Relaxed structures: Amm2 KNbO3(010) on Fd-3m Si(100)

4 cells of KNbO3(010) on 6 of Si(100), with [001] along [001]; the film is strained by +2.7% and −4.7% in the plane and +0.5% along its normal. The learned potential PET-MAD placed the film on the substrate, for up to three pairs of terminations. DFT then relaxed up to 6 Å on each side of the interface, with the rest of the substrate held and the rest of the film rigid, and the same atoms of each slab alone.

The interface (12 H, 28 K, 28 Nb, 84 O and 102 Si atoms), relaxed in r2SCAN+rVV10:
254
Lattice="3.8403 3.8403 0 -11.5209 11.5209 0 0 0 57.6" pbc="T T F"
H -1.918 5.5 6.685
H 1.923 5.5 6.685
H -5.758 9.34 6.685
H -1.918 9.34 6.685
H -9.598 13.18 6.685
H -5.758 13.18 6.685
H -1.926 3.691 7.835
H 1.915 3.691 7.835
H -5.766 7.531 7.835
H -1.926 7.531 7.835
H -9.606 11.371 7.835
H -5.766 11.371 7.835
Si -1.92 2.223 8.059
Si 1.92 2.223 8.059
Si -5.761 6.063 8.059
Si -1.92 6.063 8.059
Si -9.601 9.904 8.059
Si -5.761 9.904 8.059
Si -0.001 1.895 9.35
Si -3.842 5.736 9.35
Si -0.001 5.736 9.35
Si -7.682 9.576 9.35
Si -3.842 9.576 9.35
Si -7.682 13.416 9.35
Si 0 3.818 10.707
Si -3.84 7.658 10.707
Si 0 7.658 10.707
Si -7.68 11.498 10.707
Si -3.84 11.498 10.707
Si -7.68 15.339 10.707
Si -1.92 3.842 12.063
Si 1.92 3.842 12.063
Si -5.761 7.683 12.063
Si -1.92 7.683 12.063
Si -9.601 11.523 12.063
Si -5.761 11.523 12.063
Si -1.92 1.92 13.417
Si 1.92 1.92 13.417
Si -5.76 5.76 13.417
Si -1.92 5.76 13.417
Si -9.601 9.601 13.417
Si -5.76 9.601 13.417
Si 0 1.92 14.775
Si -3.84 5.76 14.775
Si 0 5.76 14.775
Si -7.681 9.601 14.775
Si -3.84 9.601 14.775
Si -7.681 13.441 14.775
Si 0 0 16.133
Si -3.84 3.84 16.133
Si 0 3.84 16.133
Si -7.681 7.681 16.133
Si -3.84 7.681 16.133
Si -7.681 11.521 16.133
Si -1.92 3.84 17.491
Si 1.92 3.84 17.491
Si -5.76 7.681 17.491
Si -1.92 7.681 17.491
Si -9.601 11.521 17.491
Si -5.76 11.521 17.491
Si -1.92 1.92 18.848
Si 1.92 1.92 18.848
Si -5.76 5.76 18.848
Si -1.92 5.76 18.848
Si -9.601 9.601 18.848
Si -5.76 9.601 18.848
Si 0 1.92 20.206
Si -3.84 5.76 20.206
Si 0 5.76 20.206
Si -7.681 9.601 20.206
Si -3.84 9.601 20.206
Si -7.681 13.441 20.206
Si 0 0 21.564
Si -3.84 3.84 21.564
Si 0 3.84 21.564
Si -7.681 7.681 21.564
Si -3.84 7.681 21.564
Si -7.681 11.521 21.564
Si -1.92 3.84 22.922
Si 1.92 3.84 22.922
Si -5.76 7.681 22.922
Si -1.92 7.681 22.922
Si -9.601 11.521 22.922
Si -5.76 11.521 22.922
Si -1.92 1.92 24.279
Si 1.92 1.92 24.279
Si -5.76 5.76 24.279
Si -1.92 5.76 24.279
Si -9.601 9.601 24.279
Si -5.76 9.601 24.279
Si -0.019 5.774 25.633
Si -3.826 9.57 25.565
Si -7.673 13.446 25.573
Si -0.009 1.929 25.689
Si -3.833 5.725 25.723
Si -7.688 9.623 25.662
Si -3.817 11.454 26.909
Si -0.079 3.901 27.035
Si -3.751 7.745 26.996
Si -7.708 11.602 26.991
Si -7.647 15.285 26.975
Si -0.01 7.592 27.126
Si -5.726 7.722 28.232
Si 1.915 3.782 28.263
Si -5.728 11.503 28.259
Si -9.605 11.587 28.422
Si -1.945 7.654 28.539
Si -1.95 3.824 28.557
Si -8.859 9.58 29.448
Si -6.432 9.62 29.444
Si -1.079 1.735 29.508
Si -5.141 5.891 29.576
Si 1.272 2.006 29.682
Si -2.623 5.74 29.849
O -5.997 6.363 30.979
O -9.337 9.432 31.048
O 2.735 4.873 31.059
O 0.02 7.394 31.333
K -8.092 13.786 32.162
K 0.502 5.134 32.349
K -5.153 10.804 32.289
K -2.313 7.903 32.401
Nb -0.04 1.806 32.528
O -1.212 3.239 32.508
Nb -2.96 4.59 32.482
O -7.034 8.772 32.459
O -9.896 11.702 32.515
Nb -5.757 7.406 32.611
Nb -8.655 10.343 32.635
O -4.129 6.04 32.713
O -7.364 11.323 33.648
O 1.216 2.699 33.722
O -4.614 8.456 33.729
O 3.08 4.572 33.888
O -1.655 5.575 33.868
O -2.756 10.287 33.922
O -5.534 13.21 33.996
O -3.603 3.648 34.098
Nb 1.919 3.66 35.332
O 0.633 4.964 35.33
Nb -0.974 6.552 35.313
O -2.322 7.89 35.33
O -5.181 10.712 35.312
K -10.066 11.786 35.34
O -8.031 13.571 35.273
K -1.403 3.169 35.368
K -4.248 5.971 35.387
K -7.149 8.848 35.365
Nb -3.85 9.374 35.376
Nb -6.724 12.258 35.366
O 1.05 2.558 36.702
O 3.013 4.458 36.729
O -4.752 8.304 36.704
O -2.819 10.245 36.744
O -7.634 11.165 36.676
O -1.83 5.456 36.756
O 0.101 7.338 36.829
O -5.691 13.086 36.758
Nb -0.016 1.748 38.186
O -1.365 3.006 38.192
Nb -2.896 4.628 38.186
K 0.499 5.013 38.19
O -4.245 5.886 38.192
Nb -5.776 7.508 38.186
K -2.382 7.893 38.19
O -7.125 8.766 38.192
Nb -8.656 10.388 38.186
K -5.262 10.773 38.19
O -10.005 11.646 38.192
K -8.142 13.654 38.19
O 1.024 2.518 39.621
O 2.949 4.435 39.62
O -1.856 5.398 39.621
O 0.069 7.316 39.62
O -4.736 8.278 39.621
O -2.811 10.196 39.62
O -7.617 11.159 39.621
O -5.691 13.076 39.62
K -1.422 3.093 41.045
Nb 1.905 3.668 41.041
O 0.556 4.926 41.047
K -4.302 5.973 41.045
Nb -0.976 6.548 41.041
O -2.325 7.806 41.047
K -7.182 8.853 41.045
Nb -3.856 9.428 41.041
O -5.205 10.686 41.047
K -10.062 11.733 41.045
Nb -6.736 12.308 41.041
O -8.085 13.566 41.047
O 1.029 2.515 42.476
O 2.944 4.438 42.477
O -1.851 5.396 42.476
O 0.064 7.318 42.477
O -4.731 8.276 42.476
O -2.816 10.198 42.477
O -7.612 11.156 42.476
O -5.697 13.079 42.477
Nb -0.016 1.748 43.897
O -1.365 3.006 43.903
Nb -2.896 4.628 43.897
K 0.499 5.013 43.901
O -4.245 5.886 43.903
Nb -5.776 7.508 43.897
K -2.382 7.893 43.901
O -7.125 8.766 43.903
Nb -8.656 10.388 43.897
K -5.262 10.773 43.901
O -10.005 11.646 43.903
K -8.142 13.654 43.901
O 1.024 2.518 45.332
O 2.949 4.435 45.331
O -1.856 5.398 45.332
O 0.069 7.316 45.331
O -4.736 8.278 45.332
O -2.811 10.196 45.331
O -7.617 11.159 45.332
O -5.691 13.076 45.331
K -1.423 3.097 46.678
O 0.556 4.918 46.723
K -4.303 5.978 46.678
O -2.324 7.799 46.723
K -7.183 8.858 46.678
O -5.204 10.679 46.723
K -10.063 11.738 46.678
O -8.085 13.559 46.723
Nb 1.867 3.63 46.761
Nb -1.013 6.511 46.761
Nb -3.894 9.391 46.761
Nb -6.774 12.271 46.761
O -0.735 0.824 47.974
O -3.615 3.705 47.974
O -6.495 6.585 47.974
O -9.376 9.465 47.974
O 1.359 2.786 48.413
O -1.521 5.666 48.413
O -4.402 8.546 48.413
O -7.282 11.427 48.413
Nb -0.026 1.69 49.438
Nb -2.906 4.57 49.438
Nb -5.786 7.45 49.438
Nb -8.666 10.331 49.438
O -1.171 3.201 49.508
O -4.051 6.082 49.508
O -6.932 8.962 49.508
O -9.812 11.842 49.508
K 0.629 5.081 50.18
K -2.251 7.962 50.18
K -5.131 10.842 50.18
K -8.011 13.722 50.18
O -0.626 0.85 50.891
O -3.507 3.73 50.891
O -6.387 6.611 50.891
O -9.267 9.491 50.891

The strained slab of Amm2 KNbO3(010) alone (28 K, 28 Nb and 84 O atoms), relaxed in r2SCAN+rVV10:
140
Lattice="3.8403 3.8403 0 -11.5209 11.5209 0 0 0 33.6" pbc="T T F"
O -0.597 0.891 6.965
O -3.477 3.771 6.965
O -6.358 6.651 6.965
O -9.238 9.532 6.965
K 0.654 5.118 7.622
K -2.226 7.998 7.622
K -5.106 10.879 7.622
K -7.986 13.759 7.622
Nb -0.001 1.716 8.427
O -1.158 3.229 8.359
Nb -2.881 4.597 8.427
O -4.038 6.11 8.359
Nb -5.761 7.477 8.427
O -6.918 8.99 8.359
Nb -8.642 10.357 8.427
O -9.798 11.87 8.359
O 1.398 2.85 9.386
O -1.483 5.73 9.386
O -4.363 8.61 9.386
O -7.243 11.49 9.386
O -0.695 0.868 9.906
O -3.576 3.748 9.906
O -6.456 6.629 9.906
O -9.336 9.509 9.906
Nb 1.882 3.64 11.068
O 0.583 4.952 11.105
Nb -0.998 6.521 11.068
O -2.298 7.833 11.105
Nb -3.878 9.401 11.068
O -5.178 10.713 11.105
Nb -6.758 12.281 11.068
O -8.058 13.593 11.105
K -1.41 3.114 11.174
K -4.29 5.994 11.174
K -7.17 8.874 11.174
K -10.051 11.754 11.174
O 1.013 2.538 12.44
O -1.867 5.418 12.44
O -4.748 8.298 12.44
O -7.628 11.178 12.44
O 2.955 4.443 12.554
O 0.075 7.323 12.554
O -2.805 10.204 12.554
O -5.686 13.084 12.554
Nb -0.03 1.731 13.925
O -1.379 2.989 13.931
Nb -2.91 4.611 13.925
K 0.485 4.996 13.929
O -4.259 5.869 13.931
Nb -5.79 7.491 13.925
K -2.396 7.877 13.929
O -7.139 8.75 13.931
Nb -8.67 10.372 13.925
K -5.276 10.757 13.929
O -10.019 11.63 13.931
K -8.156 13.637 13.929
O 1.01 2.501 15.361
O 2.935 4.419 15.36
O -1.87 5.381 15.361
O 0.055 7.299 15.36
O -4.75 8.262 15.361
O -2.825 10.179 15.36
O -7.631 11.142 15.361
O -5.705 13.059 15.36
K -1.436 3.076 16.784
Nb 1.891 3.651 16.78
O 0.541 4.909 16.786
K -4.316 5.956 16.784
Nb -0.99 6.531 16.78
O -2.339 7.789 16.786
K -7.196 8.837 16.784
Nb -3.87 9.411 16.78
O -5.219 10.67 16.786
K -10.076 11.717 16.784
Nb -6.75 12.292 16.78
O -8.099 13.55 16.786
O 1.015 2.499 18.215
O 2.93 4.421 18.216
O -1.865 5.379 18.215
O 0.05 7.302 18.216
O -4.746 8.259 18.215
O -2.83 10.182 18.216
O -7.626 11.139 18.215
O -5.711 13.062 18.216
Nb -0.03 1.731 19.636
O -1.379 2.989 19.642
Nb -2.91 4.611 19.636
K 0.485 4.996 19.64
O -4.259 5.869 19.642
Nb -5.79 7.491 19.636
K -2.396 7.877 19.64
O -7.139 8.75 19.642
Nb -8.67 10.372 19.636
K -5.276 10.757 19.64
O -10.019 11.63 19.642
K -8.156 13.637 19.64
O 1.01 2.501 21.071
O 2.935 4.419 21.07
O -1.87 5.381 21.071
O 0.055 7.299 21.07
O -4.75 8.262 21.071
O -2.825 10.179 21.07
O -7.631 11.142 21.071
O -5.705 13.059 21.07
K -1.437 3.081 22.417
K -4.317 5.961 22.417
K -7.197 8.841 22.417
K -10.078 11.721 22.417
Nb 1.853 3.614 22.501
O 0.542 4.902 22.463
Nb -1.027 6.494 22.501
O -2.338 7.782 22.463
Nb -3.908 9.374 22.501
O -5.218 10.662 22.463
Nb -6.788 12.254 22.501
O -8.099 13.543 22.463
O -0.749 0.808 23.713
O -3.629 3.688 23.713
O -6.51 6.568 23.713
O -9.39 9.448 23.713
O 1.345 2.769 24.152
O -1.536 5.649 24.152
O -4.416 8.53 24.152
O -7.296 11.41 24.152
Nb -0.04 1.673 25.177
O -1.185 3.185 25.247
Nb -2.92 4.553 25.177
O -4.066 6.065 25.247
Nb -5.8 7.434 25.177
O -6.946 8.945 25.247
Nb -8.68 10.314 25.177
O -9.826 11.825 25.247
K 0.615 5.065 25.919
K -2.265 7.945 25.919
K -5.145 10.825 25.919
K -8.025 13.705 25.919
O -0.64 0.833 26.631
O -3.521 3.714 26.631
O -6.401 6.594 26.631
O -9.281 9.474 26.631
